Relaxed structures: Pa-3 PdAs2(110) on Fd-3m C(110)

1 cell of PdAs2(110) on 6 of C(110), with [001] along [1-1-1]; the film is strained by +2.6% and +2.6% in the plane and −2.3% along its normal. The learned potential PET-MAD placed the film on the substrate, for up to three pairs of terminations. DFT then relaxed up to 6 Å on each side of the interface, with the rest of the substrate held and the rest of the film rigid, and the same atoms of each slab alone.

The interface (24 As, 132 C, 12 H and 12 Pd atoms), relaxed in r2SCAN+rVV10:
180
Lattice="5.0329 3.5588 0 -5.0329 7.1176 0 0 0 40.32" pbc="T T F"
H -0.001 1.197 7.014
H -1.259 3.25 7.014
H 1.258 3.25 7.014
H 3.774 3.25 7.014
H -2.518 4.755 7.014
H -0.001 4.755 7.014
H 2.515 4.755 7.014
H -3.775 6.809 7.014
H -1.259 6.809 7.014
H 1.258 6.809 7.014
H -2.518 8.314 7.014
H -0.001 8.314 7.014
C 0 1.797 7.925
C 2.516 1.797 7.925
C -1.258 2.65 7.925
C 1.258 2.65 7.925
C -2.517 5.356 7.925
C 0 5.356 7.925
C 2.516 5.356 7.925
C -3.775 6.209 7.925
C -1.258 6.209 7.925
C 1.258 6.209 7.925
C 0 8.915 7.925
C -1.258 9.768 7.925
C 0 0.886 9.154
C -1.259 3.561 9.153
C 1.258 3.561 9.153
C 3.774 3.561 9.153
C -2.517 4.444 9.154
C 0 4.444 9.154
C 2.516 4.444 9.154
C -3.775 7.12 9.153
C -1.259 7.12 9.153
C 1.258 7.12 9.153
C -2.517 8.003 9.154
C 0 8.003 9.154
C 0 1.778 10.41
C -1.259 2.669 10.409
C 1.258 2.669 10.409
C 3.774 2.669 10.409
C -2.516 5.337 10.41
C 0 5.337 10.41
C 2.517 5.337 10.41
C -3.775 6.227 10.409
C -1.259 6.228 10.409
C 1.258 6.228 10.409
C -2.516 8.896 10.41
C 0 8.896 10.41
C 0 0.89 11.664
C -1.258 3.559 11.664
C 1.258 3.559 11.664
C 3.775 3.559 11.664
C -2.517 4.449 11.664
C 0 4.449 11.664
C 2.517 4.448 11.664
C -3.775 7.118 11.664
C -1.258 7.118 11.664
C 1.258 7.118 11.664
C -2.517 8.007 11.664
C 0 8.007 11.664
C 0 1.779 12.922
C 2.516 1.779 12.922
C -1.258 2.669 12.922
C 1.258 2.669 12.922
C 3.775 2.669 12.922
C -2.517 5.338 12.922
C 0 5.338 12.922
C 2.517 5.338 12.922
C -3.775 6.228 12.922
C -1.258 6.228 12.922
C 1.258 6.228 12.922
C 0 8.897 12.922
C 0 0.89 14.18
C -1.258 3.559 14.18
C 1.258 3.559 14.18
C 3.775 3.559 14.18
C -2.517 4.449 14.18
C 0 4.449 14.18
C 2.517 4.448 14.18
C -3.775 7.118 14.18
C -1.258 7.118 14.18
C 1.258 7.118 14.18
C -2.517 8.007 14.18
C 0 8.007 14.18
C 0 1.779 15.439
C 2.516 1.779 15.439
C -1.258 2.669 15.439
C 1.258 2.669 15.439
C 3.775 2.669 15.439
C -2.517 5.338 15.439
C 0 5.338 15.439
C 2.517 5.338 15.439
C -3.775 6.228 15.439
C -1.258 6.228 15.439
C 1.258 6.228 15.439
C 0 8.897 15.439
C 0 0.89 16.697
C -1.258 3.559 16.697
C 1.258 3.559 16.697
C 3.775 3.559 16.697
C -2.517 4.449 16.697
C 0 4.449 16.697
C 2.517 4.448 16.697
C -3.775 7.118 16.697
C -1.258 7.118 16.697
C 1.258 7.118 16.697
C -2.517 8.007 16.697
C 0 8.007 16.697
C 2.514 5.333 17.947
C 1.263 6.228 17.947
C -0.008 8.895 17.945
C -0.006 1.782 17.953
C 2.511 1.775 17.978
C -1.266 2.672 17.959
C 1.251 2.658 17.954
C -0.003 5.338 17.957
C -2.515 5.351 17.956
C -3.779 6.234 17.962
C -1.264 6.23 17.959
C -1.261 9.782 17.957
C -0.017 0.91 19.209
C 1.242 3.544 19.202
C -1.27 3.565 19.229
C 3.77 3.564 19.21
C 0.009 4.439 19.225
C 2.496 4.408 19.198
C -2.511 4.48 19.211
C -1.255 7.112 19.232
C 1.27 7.148 19.188
C -0.006 7.988 19.183
C -3.79 7.123 19.257
C -2.52 8.011 19.292
C 2.473 5.297 20.39
C 1.311 6.207 20.377
C -0.035 8.852 20.41
C -0.028 1.834 20.499
C -1.349 2.61 20.473
C 1.228 2.706 20.498
C 0.069 5.347 20.462
C -2.493 5.383 20.539
C -3.832 6.173 20.499
C -1.177 6.201 20.503
C -1.216 9.79 20.454
C 2.503 1.893 20.583
As 0.012 0.32 21.803
As -2.48 3.808 21.809
As -0.433 7.524 21.938
Pd 1.076 4.214 22.028
Pd -2.63 7.978 22.542
As 2.605 3.061 23.549
As -0.521 3.215 23.814
As 0.669 5.721 24.181
Pd -0.376 0.649 24.282
Pd -2.874 4.231 24.353
As -1.734 6.419 24.426
As 1.512 1.998 25.408
As 0.27 9.101 25.402
As -1.644 3.716 26.441
Pd 0.826 4.275 26.38
As 3.312 4.813 26.389
Pd -1.645 7.774 26.475
As -3.595 6.411 27.392
As 0.175 6.418 27.517
Pd -0.437 0.686 28.476
As 0.917 2.86 28.538
Pd -2.912 4.195 28.518
As -1.799 9.227 28.469
As -0.963 5.53 29.481
As 2.823 5.596 29.729
As -4.088 7.151 30.41
Pd -1.659 7.769 30.465
As 0.76 8.296 30.561
Pd 0.857 4.213 30.691
As -0.975 2.765 31.729
As 2.788 2.859 31.777
Pd -0.156 0.517 32.473
As -1.63 6.243 32.505
Pd 2.096 7.695 32.458
As 0.776 5.714 32.76
As -2.973 8.236 33.358

The strained slab of Pa-3 PdAs2(110) alone (24 As and 12 Pd atoms), relaxed in r2SCAN+rVV10:
36
Lattice="5.0329 3.5588 0 -5.0329 7.1176 0 0 0 25.6" pbc="T T F"
As 1.838 6.164 6.881
As -4.304 7.049 7.547
As 0.451 8.148 7.714
Pd 0.501 4.317 7.815
Pd -1.982 7.651 7.806
As -1.364 2.767 8.505
As 2.393 2.824 8.544
Pd 4.343 4.057 9.582
As -1.927 6.199 9.712
As 0.41 5.573 9.832
Pd 1.801 7.642 9.789
As 1.263 1.911 10.537
As -0.067 9.033 10.791
As 3.051 4.606 11.704
As -1.901 3.481 11.804
Pd 0.562 4.053 11.774
Pd -1.978 7.662 11.755
As -3.875 6.265 12.733
As -0.106 6.271 12.859
Pd 4.316 4.098 13.818
As -2.08 9.08 13.81
As 0.636 2.713 13.88
Pd 1.84 7.608 13.86
As -1.244 5.384 14.822
As 2.543 5.45 15.07
As -4.368 7.005 15.752
Pd -1.94 7.623 15.806
As 0.479 8.15 15.903
Pd 0.576 4.066 16.032
As -1.256 2.619 17.07
As 2.507 2.713 17.119
Pd 4.596 3.93 17.814
As -1.911 6.097 17.846
Pd 1.816 7.549 17.799
As 0.496 5.568 18.101
As -3.253 8.089 18.699
